Relaxed point defects in AgZr7Ga2 (P4/mmm)

Each is one defect in a periodic cell, named by the atoms that it adds and removes. Nearby atoms may have rearranged, and its site needn't be the most stable one. Unless it was free, the lattice is the bulk crystal's, which may come from another functional.

One Ga vacancy (Ag10Ga19Zr70), relaxed in r2SCAN:
99
Lattice="8.6634 -4.3317 0 4.3317 8.6634 0 8.6634 -12.9951 21.6911" pbc="T T T"
Ag 8.663 -4.332 0.003
Ag 6.498 -2.168 0.002
Ag 4.331 0.001 0.002
Ag 8.662 -0.001 0.002
Ag 2.164 2.166 0.002
Ag 6.497 2.166 0
Ag 10.831 2.166 0.001
Ag 4.332 4.333 0.002
Ag 8.664 4.331 0.002
Ag 6.498 6.5 0.002
Zr 4.328 -2.166 2.151
Zr 8.657 -2.169 2.156
Zr 2.16 0.003 2.159
Zr 6.494 0 2.157
Zr 10.826 0 2.154
Zr 4.329 2.165 2.154
Zr 8.659 2.165 2.154
Zr 12.996 2.168 2.155
Zr 6.495 4.33 2.157
Zr 10.829 4.327 2.159
Ga 8.661 -4.332 4.296
Zr 2.166 -2.17 4.293
Zr 6.493 -2.162 4.293
Zr 10.832 -2.162 4.293
Ga 4.328 -0.001 4.262
Ga 8.662 -0.002 4.262
Ga 12.992 0.002 4.262
Zr 6.495 2.167 4.298
Zr 10.823 2.162 4.294
Ga 8.663 4.332 4.262
Zr 8.66 -6.519 6.469
Zr 6.473 -4.33 6.464
Zr 10.851 -4.334 6.464
Zr 4.33 -2.166 6.487
Zr 12.996 -2.163 6.497
Zr 8.664 -2.144 6.466
Zr 6.493 0.002 6.497
Zr 10.828 0 6.486
Zr 15.162 -0.003 6.496
Zr 8.659 2.163 6.497
Zr 6.464 -6.52 8.659
Zr 10.85 -6.53 8.661
Ga 4.371 -4.328 8.66
Ga 12.955 -4.336 8.66
Zr 15.16 -2.166 8.66
Zr 6.476 -2.135 8.66
Zr 10.862 -2.146 8.66
Ga 8.667 -0.041 8.66
Ga 12.99 0.039 8.66
Zr 10.83 -8.667 10.841
Zr 15.161 -4.329 10.84
Zr 12.999 -2.165 10.841
Zr 10.829 0 10.85
Zr 8.66 2.164 10.841
Zr 8.662 -6.528 10.874
Zr 12.996 -6.498 10.85
Zr 6.468 -4.33 10.874
Zr 10.861 -4.334 10.874
Zr 8.666 -2.135 10.876
Ga 8.663 -8.662 13.022
Ga 12.997 -8.662 13.022
Zr 6.496 -6.498 13.031
Zr 10.831 -6.499 13.03
Zr 15.16 -6.495 13.031
Ga 8.664 -4.332 12.98
Ga 12.994 -4.333 13.022
Ga 17.328 -4.333 13.023
Zr 10.832 -2.165 13.031
Zr 15.162 -2.165 13.026
Zr 12.996 -10.829 15.196
Zr 6.499 -8.663 15.202
Zr 10.831 -8.663 15.197
Zr 15.167 -8.665 15.199
Zr 8.667 -6.493 15.198
Zr 12.997 -6.498 15.199
Zr 17.325 -6.502 15.197
Zr 10.826 -4.33 15.199
Zr 15.161 -4.33 15.197
Zr 12.997 -2.165 15.195
Ga 12.997 -12.995 17.438
Zr 10.831 -10.829 17.393
Zr 15.164 -10.83 17.395
Ga 8.665 -8.663 17.438
Ga 12.998 -8.663 17.438
Ga 17.329 -8.664 17.435
Zr 10.831 -6.497 17.394
Zr 15.163 -6.498 17.394
Zr 19.493 -6.498 17.394
Ga 12.996 -4.331 17.438
Zr 10.833 -12.994 19.535
Zr 15.163 -12.995 19.537
Zr 8.666 -10.831 19.538
Zr 12.997 -10.826 19.54
Zr 17.33 -10.829 19.541
Zr 10.83 -8.663 19.536
Zr 15.165 -8.662 19.537
Zr 19.495 -8.663 19.536
Zr 12.998 -6.496 19.539
Zr 17.33 -6.497 19.54
